Relaxed structures from a DFT study of interstitial Na at the coherent twin boundary on (111) in SiC (F-43m)

They can include metastable forms and reference structures, such as a clean host or a free molecule. Learned potentials proposed many of the starting structures, and made any amorphous part.

A guest at one site (C168NaSi168, charge +1), relaxed in r2SCAN:
337
Lattice="9.2414 -5.3355 0 0 10.671 0 0 0 35.2273" pbc="T T T"
C 4.62 -2.666 1.87
C 7.702 -2.668 1.87
C 0 0.001 1.87
C 3.077 0.002 1.866
C 6.16 0.001 1.87
C 1.54 2.668 1.87
C 4.622 2.669 1.87
C 7.702 2.667 1.87
C 0 5.332 1.866
C 3.082 5.336 1.87
C 6.164 5.338 1.866
C 1.54 8.002 1.87
Si 6.161 -3.556 2.487
Si 1.539 -0.889 2.487
Si 4.615 -0.885 2.483
Si 7.7 -0.889 2.487
Si 0 1.779 2.49
Si 3.08 1.78 2.487
Si 6.161 1.779 2.491
Si 1.541 4.446 2.487
Si 7.702 4.446 2.487
Si 4.627 4.45 2.483
Si 0 7.107 2.483
Si 3.081 7.114 2.491
C 6.16 -3.552 4.384
C 4.606 -0.881 4.375
C 7.697 -0.891 4.384
C 0 1.779 4.387
C 3.081 1.783 4.384
C 6.161 1.779 4.388
C 1.545 4.445 4.384
C 7.705 4.444 4.384
C 4.636 4.455 4.375
C 0 7.097 4.375
C 3.081 7.114 4.388
C 1.537 9.779 4.384
Si 7.7 -4.447 5.002
Si 6.14 -1.766 4.975
Si 1.542 0.889 5.002
Si 4.618 0.895 5.007
Si 7.698 0.885 5.007
Si 0 3.559 5.002
Si 3.101 3.569 4.975
Si 6.167 3.557 5.007
Si 1.544 6.22 5.007
Si 4.623 6.23 5.007
Si 0 8.869 4.975
Si 3.075 8.892 5.007
C 6.084 -1.734 6.865
C 1.543 0.888 6.903
C 4.613 0.903 6.904
C 7.694 0.875 6.904
C 0 3.56 6.903
C 3.158 3.602 6.865
C 6.177 3.558 6.904
C 1.548 6.211 6.904
C 4.63 6.238 6.904
C 7.699 6.223 6.903
C 0 8.803 6.865
C 3.065 8.893 6.904
Si 7.558 -2.585 7.46
Si 3.083 -0.001 7.541
Si 6.142 0.024 7.542
Si 7.691 2.639 7.542
Si 4.651 2.672 7.542
Si 1.685 2.751 7.46
Si 0 5.338 7.541
Si 6.16 5.334 7.541
Si 3.1 5.359 7.542
Si 1.552 7.975 7.542
Si 4.591 8.008 7.542
Si 0 10.505 7.46
Na 0.001 1.778 8.467
C 3.1 -0.011 9.438
C 6.157 0.005 9.435
C 1.596 2.699 9.45
C 4.628 2.668 9.435
C 7.7 2.661 9.435
C 3.086 5.34 9.435
C 6.143 5.324 9.438
C 0.001 5.357 9.438
C 1.543 7.996 9.435
C 4.615 8.004 9.435
C 0.001 10.607 9.45
C 7.647 -2.636 9.45
Si 6.132 -1.762 10.088
Si 1.599 0.855 10.118
Si 4.628 0.893 10.073
Si 7.695 0.892 10.073
Si 6.163 3.549 10.073
Si 0.001 3.623 10.118
Si 3.11 3.573 10.088
Si 1.548 6.227 10.073
Si 4.615 6.229 10.073
Si 7.644 6.191 10.118
Si 0.001 8.858 10.088
Si 3.08 8.884 10.073
C 6.154 -1.774 11.965
C 1.546 0.886 11.975
C 4.622 0.891 11.956
C 7.7 0.888 11.956
C 0.001 3.562 11.975
C 3.09 3.561 11.965
C 6.164 3.555 11.956
C 1.543 6.223 11.956
C 4.622 6.226 11.956
C 7.697 6.221 11.975
C 0.001 8.882 11.965
C 3.08 8.891 11.955
Si 6.153 -3.553 12.601
Si 4.616 -0.887 12.597
Si 7.693 -0.885 12.601
Si 0.001 1.778 12.597
Si 3.09 1.783 12.601
Si 6.162 1.778 12.593
Si 4.627 4.449 12.597
Si 7.702 4.435 12.601
Si 1.55 4.451 12.601
Si 0.001 7.107 12.597
Si 3.081 7.113 12.593
Si 1.541 9.771 12.601
C 6.16 -3.556 14.477
C 4.619 -0.888 14.475
C 7.7 -0.889 14.477
C 0.001 1.778 14.473
C 3.083 1.779 14.477
C 6.162 1.778 14.473
C 1.543 4.446 14.477
C 4.625 4.447 14.475
C 7.702 4.444 14.477
C 0.001 7.11 14.475
C 3.081 7.113 14.473
C 1.541 9.779 14.477
Si 4.62 -2.667 15.109
Si 7.701 -2.668 15.109
Si 3.081 0 15.11
Si 6.16 0 15.109
Si 1.542 2.668 15.109
Si 4.624 2.668 15.109
Si 7.702 2.665 15.109
Si 0.001 5.334 15.11
Si 3.084 5.336 15.109
Si 6.163 5.335 15.11
Si 1.541 8 15.109
Si 0.001 10.669 15.109
C 4.621 -2.668 16.988
C 7.702 -2.668 16.987
C 0.001 0 16.987
C 3.081 0 16.989
C 6.161 0 16.988
C 1.541 2.667 16.987
C 4.622 2.668 16.988
C 7.702 2.666 16.988
C 0.001 5.334 16.989
C 3.082 5.335 16.988
C 6.163 5.335 16.989
C 1.541 8.002 16.988
Si 7.702 -4.447 17.62
Si 3.081 -1.779 17.62
Si 6.162 -1.779 17.62
Si 1.541 0.889 17.62
Si 4.621 0.889 17.62
Si 7.702 0.888 17.62
Si 0.001 3.556 17.62
Si 3.082 3.557 17.62
Si 6.162 3.557 17.62
Si 1.541 6.224 17.62
Si 4.622 6.225 17.62
Si 0.001 8.892 17.62
C 7.702 -4.447 19.501
C 3.081 -1.779 19.5
C 6.162 -1.779 19.5
C 1.541 0.889 19.501
C 4.622 0.889 19.5
C 7.702 0.889 19.5
C 0.001 3.556 19.501
C 3.081 3.557 19.5
C 6.162 3.557 19.5
C 1.541 6.224 19.5
C 4.622 6.225 19.5
C 0.001 8.892 19.5
Si 6.162 -3.557 20.131
Si 1.541 -0.89 20.131
Si 4.622 -0.89 20.13
Si 7.702 -0.89 20.131
Si 0.001 1.778 20.131
Si 3.081 1.778 20.131
Si 6.162 1.778 20.131
Si 1.541 4.446 20.131
Si 4.622 4.446 20.131
Si 7.702 4.446 20.131
Si 0.001 7.114 20.131
Si 3.081 7.114 20.131
C 6.162 -3.557 22.013
C 1.541 -0.889 22.013
C 4.621 -0.889 22.013
C 7.702 -0.889 22.013
C 0.001 1.778 22.013
C 3.081 1.778 22.013
C 6.162 1.778 22.013
C 1.541 4.446 22.013
C 4.621 4.446 22.013
C 7.702 4.446 22.013
C 0.001 7.114 22.013
C 3.081 7.114 22.013
Si 4.621 -2.668 22.641
Si 7.702 -2.668 22.641
Si 0.001 0 22.641
Si 3.081 0 22.641
Si 6.162 0 22.641
Si 1.541 2.668 22.641
Si 4.621 2.668 22.641
Si 7.702 2.668 22.641
Si 0.001 5.335 22.641
Si 3.081 5.335 22.641
Si 6.162 5.335 22.641
Si 1.541 8.003 22.641
C 4.621 -2.668 24.525
C 7.702 -2.668 24.525
C 0.001 0 24.525
C 3.081 0 24.524
C 6.161 0 24.525
C 1.541 2.668 24.525
C 4.621 2.668 24.525
C 7.702 2.668 24.525
C 0.001 5.336 24.524
C 3.081 5.336 24.525
C 6.161 5.336 24.524
C 1.541 8.003 24.525
Si 7.702 -4.446 25.156
Si 3.081 -1.778 25.156
Si 6.161 -1.778 25.156
Si 1.541 0.889 25.156
Si 4.621 0.889 25.156
Si 7.702 0.889 25.156
Si 0 3.557 25.156
Si 3.081 3.557 25.156
Si 6.161 3.557 25.156
Si 1.541 6.225 25.156
Si 4.621 6.225 25.156
Si 0 8.893 25.156
C 7.701 -4.446 27.047
C 3.081 -1.778 27.047
C 6.161 -1.778 27.047
C 1.54 0.89 27.047
C 4.621 0.89 27.047
C 7.701 0.89 27.047
C 0 3.557 27.047
C 3.081 3.557 27.047
C 6.161 3.557 27.047
C 1.54 6.225 27.047
C 4.621 6.225 27.047
C 0 8.893 27.047
Si 4.621 -2.667 27.67
Si 7.701 -2.667 27.67
Si 0 0 27.67
Si 3.081 0 27.67
Si 6.161 0 27.67
Si 1.54 2.668 27.67
Si 4.621 2.668 27.67
Si 7.701 2.668 27.67
Si 0 5.336 27.67
Si 3.081 5.336 27.67
Si 6.161 5.336 27.67
Si 1.54 8.004 27.67
C 4.621 -2.667 29.557
C 7.701 -2.667 29.557
C 0 0 29.557
C 3.08 0 29.557
C 6.161 0 29.557
C 1.54 2.668 29.557
C 4.621 2.668 29.557
C 7.701 2.668 29.557
C 0 5.336 29.557
C 3.081 5.336 29.557
C 6.161 5.336 29.557
C 1.54 8.004 29.557
Si 6.161 -3.557 30.181
Si 1.54 -0.889 30.181
Si 4.621 -0.889 30.181
Si 7.701 -0.889 30.181
Si 0 1.779 30.18
Si 3.08 1.779 30.181
Si 6.161 1.779 30.181
Si 1.54 4.447 30.181
Si 4.621 4.447 30.181
Si 7.701 4.447 30.181
Si 0 7.114 30.181
Si 3.08 7.114 30.181
C 6.161 -3.556 32.07
C 1.54 -0.889 32.07
C 4.621 -0.889 32.071
C 7.701 -0.889 32.07
C 0 1.779 32.069
C 3.08 1.779 32.07
C 6.161 1.779 32.07
C 1.54 4.447 32.07
C 4.621 4.447 32.071
C 7.701 4.447 32.07
C 0 7.114 32.071
C 3.08 7.114 32.07
Si 7.701 -4.446 32.691
Si 3.08 -1.778 32.692
Si 6.161 -1.778 32.692
Si 1.54 0.89 32.691
Si 4.621 0.89 32.692
Si 7.701 0.89 32.692
Si 0 3.557 32.691
Si 3.08 3.558 32.692
Si 6.161 3.557 32.692
Si 1.54 6.225 32.692
Si 4.621 6.225 32.692
Si 0 8.893 32.692
C 7.702 -4.445 34.582
C 3.08 -1.778 34.584
C 6.161 -1.778 34.584
C 1.539 0.89 34.582
C 4.62 0.89 34.584
C 7.701 0.889 34.584
C 0 3.557 34.582
C 3.081 3.558 34.584
C 6.161 3.558 34.584
C 1.54 6.225 34.584
C 4.621 6.225 34.584
C 0 8.893 34.584
Si 4.62 -2.667 35.204
Si 7.701 -2.667 35.203
Si 0 0.001 35.203
Si 3.079 0.001 35.201
Si 6.161 0.001 35.204
Si 1.54 2.668 35.203
Si 4.621 2.668 35.204
Si 7.701 2.668 35.204
Si 0 5.334 35.201
Si 3.081 5.336 35.204
Si 6.162 5.337 35.201
Si 1.54 8.003 35.204

A guest at one site (C168NaSi168, charge +1), relaxed in r2SCAN:
337
Lattice="9.2414 -5.3355 0 0 10.671 0 0 0 35.2273" pbc="T T T"
C 4.622 -2.667 1.875
C 7.702 -2.667 1.875
C 0.001 0 1.875
C 3.082 0 1.875
C 6.162 0 1.875
C 1.541 2.668 1.875
C 4.622 2.668 1.875
C 7.702 2.668 1.875
C 0.001 5.336 1.875
C 3.082 5.336 1.875
C 6.162 5.336 1.875
C 1.541 8.004 1.875
Si 6.162 -3.557 2.497
Si 1.541 -0.889 2.498
Si 4.622 -0.889 2.498
Si 7.702 -0.889 2.497
Si 0.001 1.779 2.498
Si 3.082 1.779 2.498
Si 6.162 1.779 2.498
Si 1.541 4.447 2.498
Si 4.622 4.447 2.498
Si 7.702 4.447 2.497
Si 0.001 7.114 2.497
Si 3.082 7.114 2.497
C 6.162 -3.557 4.386
C 1.541 -0.889 4.386
C 4.622 -0.889 4.386
C 7.702 -0.889 4.386
C 0.001 1.779 4.386
C 3.082 1.779 4.387
C 6.162 1.779 4.386
C 1.541 4.447 4.386
C 4.622 4.447 4.386
C 7.702 4.447 4.386
C 0.001 7.114 4.386
C 3.082 7.114 4.386
Si 7.702 -4.446 5.006
Si 3.082 -1.778 5.007
Si 6.162 -1.778 5.006
Si 1.541 0.89 5.007
Si 4.622 0.89 5.007
Si 7.703 0.89 5.006
Si 0.001 3.557 5.007
Si 3.082 3.558 5.007
Si 6.162 3.557 5.007
Si 1.541 6.225 5.006
Si 4.622 6.225 5.006
Si 0.001 8.893 5.006
C 7.701 -4.446 6.896
C 3.082 -1.778 6.897
C 6.163 -1.779 6.896
C 1.541 0.889 6.897
C 4.622 0.889 6.897
C 7.703 0.889 6.896
C 0.001 3.557 6.896
C 3.082 3.558 6.897
C 6.162 3.557 6.896
C 1.541 6.226 6.896
C 4.622 6.226 6.896
C 0.001 8.892 6.896
Si 4.622 -2.667 7.521
Si 7.703 -2.668 7.521
Si -0.001 -0.001 7.519
Si 3.082 0 7.52
Si 6.164 -0.001 7.519
Si 1.541 2.668 7.52
Si 4.622 2.668 7.52
Si 7.702 2.667 7.521
Si 0.002 5.336 7.521
Si 3.082 5.338 7.519
Si 6.161 5.336 7.521
Si 1.541 8.004 7.521
C 4.623 -2.665 9.418
C 7.704 -2.669 9.418
C 3.082 0 9.417
C 6.166 -0.002 9.415
C 1.541 2.668 9.417
C 4.622 2.668 9.417
C 7.701 2.666 9.418
C 0.004 5.336 9.418
C 3.082 5.341 9.415
C 6.16 5.336 9.418
C 9.238 5.333 9.415
C 1.54 8.006 9.418
Si 3.082 -1.778 10.035
Si 6.166 -1.78 10.034
Si 1.536 0.887 10.027
Si 4.627 0.887 10.027
Si 7.705 0.887 10.034
Si 0.001 3.557 10.035
Si 3.082 3.563 10.027
Si 6.162 3.557 10.035
Si 9.239 3.556 10.034
Si 1.542 6.229 10.033
Si 4.621 6.229 10.034
Si 7.699 6.223 10.034
C 3.081 -1.778 11.931
C 6.169 -1.781 11.927
C 1.532 0.884 11.918
C 4.631 0.884 11.918
C 7.708 0.885 11.927
C 0.001 3.557 11.931
C 3.081 3.568 11.918
C 6.162 3.557 11.931
C 9.236 3.554 11.927
C 1.542 6.233 11.927
C 4.621 6.232 11.927
C 7.696 6.221 11.927
Si 9.232 -3.561 12.537
Si 4.631 -0.896 12.537
Si 3.081 1.779 12.499
Si 6.172 1.774 12.537
Si 1.54 4.458 12.537
Si 4.623 4.458 12.537
Si 1.532 9.775 12.537
Si 6.162 -3.557 12.554
Si 7.703 -0.89 12.556
Si 7.701 4.446 12.556
Si 0.001 7.114 12.554
Si 3.081 7.116 12.556
C 9.206 -3.563 14.435
C 4.644 -0.917 14.435
C 3.081 1.779 14.354
C 6.197 1.773 14.435
C 1.528 4.48 14.435
C 4.634 4.48 14.435
C 1.518 9.754 14.435
C 6.162 -3.557 14.452
C 7.7 -0.888 14.455
C 7.704 4.448 14.455
C 0.001 7.114 14.452
C 3.081 7.112 14.455
Si 3.081 -0.116 15
Si 1.44 2.726 15
Si 4.722 2.726 15
Si 7.683 -2.663 15.087
Si 6.166 -0.002 15.084
Si 9.228 0.014 15.087
Si 7.721 2.673 15.087
Si 3.081 5.341 15.084
Si 6.175 5.35 15.087
Si 9.238 5.333 15.084
Si 1.536 7.984 15.087
Si 4.627 7.984 15.087
Na 3.081 1.779 16.342
C 7.691 -2.669 16.979
C 3.081 -0.091 17.015
C 6.193 -0.018 16.981
C 9.238 0.01 16.979
C 1.461 2.714 17.015
C 4.7 2.714 17.015
C 7.712 2.667 16.979
C 6.165 5.345 16.979
C 9.21 5.317 16.981
C 3.081 5.372 16.981
C 1.534 7.995 16.979
C 4.627 7.995 16.979
Si 7.688 -4.439 17.619
Si 6.162 -1.793 17.619
Si 9.196 -1.752 17.636
Si 7.715 0.896 17.619
Si 6.207 3.583 17.636
Si 1.528 6.233 17.619
Si 4.634 6.233 17.619
Si 3.081 8.84 17.636
Si 0 8.878 17.619
Si 1.443 0.833 17.698
Si 4.718 0.833 17.698
Si 3.081 3.669 17.698
C 7.701 -4.444 19.505
C 6.159 -1.78 19.505
C 9.23 -1.772 19.518
C 1.528 0.882 19.543
C 4.633 0.882 19.543
C 7.702 0.892 19.505
C 3.081 3.571 19.543
C 6.172 3.563 19.518
C 1.538 6.224 19.505
C 4.623 6.224 19.505
C 0.002 8.891 19.505
C 3.081 8.88 19.518
Si 6.161 -3.557 20.144
Si 7.694 -0.885 20.149
Si 7.709 4.451 20.149
Si 0 7.114 20.144
Si 3.08 7.105 20.149
Si 9.227 -3.549 20.158
Si 4.621 -0.906 20.158
Si 3.08 1.778 20.15
Si 6.175 1.786 20.158
Si 1.526 4.455 20.158
Si 4.635 4.455 20.158
Si 1.54 9.765 20.158
C 6.161 -3.557 22.024
C 9.238 -3.554 22.031
C 4.62 -0.894 22.031
C 7.697 -0.887 22.027
C 3.08 1.778 22.025
C 6.165 1.781 22.031
C 1.536 4.448 22.031
C 4.625 4.448 22.031
C 7.706 4.449 22.027
C 0 7.114 22.024
C 3.08 7.109 22.027
C 1.541 9.777 22.031
Si 7.698 -2.665 22.662
Si 0.001 0.001 22.663
Si 3.08 -0.002 22.661
Si 6.16 0.001 22.663
Si 9.238 0.002 22.662
Si 1.538 2.669 22.661
Si 4.623 2.669 22.661
Si 7.705 2.67 22.662
Si 3.08 5.334 22.663
Si 6.165 5.337 22.662
Si 1.541 7.999 22.662
Si 4.62 7.999 22.662
C 7.7 -2.667 24.539
C 0.001 0.001 24.539
C 3.081 0 24.538
C 6.16 0 24.539
C 9.24 0.001 24.539
C 1.54 2.668 24.538
C 4.621 2.668 24.538
C 7.703 2.669 24.539
C 3.081 5.334 24.539
C 6.162 5.336 24.539
C 1.54 8.002 24.539
C 4.621 8.002 24.539
Si 7.702 -4.446 25.175
Si 3.081 -1.779 25.174
Si 6.16 -1.778 25.175
Si 1.541 0.889 25.175
Si 4.621 0.889 25.175
Si 7.701 0.89 25.175
Si -0.001 3.557 25.174
Si 3.081 3.557 25.175
Si 6.162 3.557 25.174
Si 1.54 6.224 25.175
Si 4.621 6.224 25.175
Si 0.001 8.893 25.175
C 7.702 -4.446 27.06
C 3.081 -1.779 27.059
C 6.161 -1.778 27.06
C 1.541 0.889 27.06
C 4.621 0.889 27.06
C 7.701 0.89 27.06
C 0 3.557 27.059
C 3.081 3.557 27.06
C 6.161 3.557 27.059
C 1.54 6.224 27.06
C 4.621 6.224 27.06
C 0.001 8.893 27.06
Si 4.621 -2.668 27.688
Si 7.701 -2.668 27.688
Si 0.001 0 27.688
Si 3.081 0 27.688
Si 6.161 0 27.688
Si 1.541 2.668 27.688
Si 4.621 2.668 27.688
Si 7.702 2.668 27.688
Si 0 5.336 27.688
Si 3.081 5.335 27.688
Si 6.161 5.336 27.688
Si 1.541 8.003 27.688
C 4.621 -2.668 29.569
C 7.702 -2.668 29.569
C 0.001 0 29.569
C 3.081 0 29.569
C 6.161 0 29.569
C 1.541 2.668 29.569
C 4.621 2.668 29.569
C 7.702 2.668 29.569
C 0 5.336 29.569
C 3.081 5.336 29.569
C 6.162 5.336 29.569
C 1.541 8.003 29.569
Si 6.162 -3.557 30.197
Si 1.541 -0.889 30.197
Si 4.621 -0.889 30.197
Si 7.702 -0.889 30.197
Si 0.001 1.779 30.197
Si 3.081 1.779 30.197
Si 6.162 1.779 30.197
Si 1.541 4.446 30.197
Si 4.621 4.446 30.197
Si 7.702 4.446 30.197
Si 0.001 7.114 30.197
Si 3.081 7.114 30.197
C 6.162 -3.557 32.08
C 1.541 -0.889 32.08
C 4.621 -0.889 32.08
C 7.702 -0.889 32.08
C 0.001 1.779 32.08
C 3.081 1.779 32.08
C 6.162 1.779 32.08
C 1.541 4.446 32.08
C 4.621 4.446 32.08
C 7.702 4.446 32.08
C 0.001 7.114 32.08
C 3.081 7.114 32.08
Si 7.702 -4.446 32.706
Si 3.081 -1.778 32.706
Si 6.162 -1.778 32.706
Si 1.541 0.889 32.706
Si 4.622 0.889 32.706
Si 7.702 0.889 32.706
Si 0.001 3.557 32.706
Si 3.081 3.557 32.706
Si 6.162 3.557 32.706
Si 1.541 6.225 32.706
Si 4.622 6.225 32.706
Si 0.001 8.893 32.706
C 7.702 -4.446 34.591
C 3.081 -1.778 34.591
C 6.162 -1.778 34.591
C 1.541 0.89 34.591
C 4.622 0.89 34.591
C 7.702 0.89 34.591
C 0.001 3.557 34.591
C 3.081 3.557 34.591
C 6.162 3.557 34.591
C 1.541 6.225 34.591
C 4.622 6.225 34.591
C 0.001 8.893 34.591
Si 4.622 -2.667 35.215
Si 7.702 -2.667 35.215
Si 0.001 0 35.215
Si 3.081 0 35.216
Si 6.162 0 35.215
Si 1.541 2.668 35.216
Si 4.622 2.668 35.216
Si 7.702 2.668 35.215
Si 0.001 5.336 35.215
Si 3.081 5.336 35.215
Si 6.162 5.336 35.215
Si 1.541 8.004 35.215
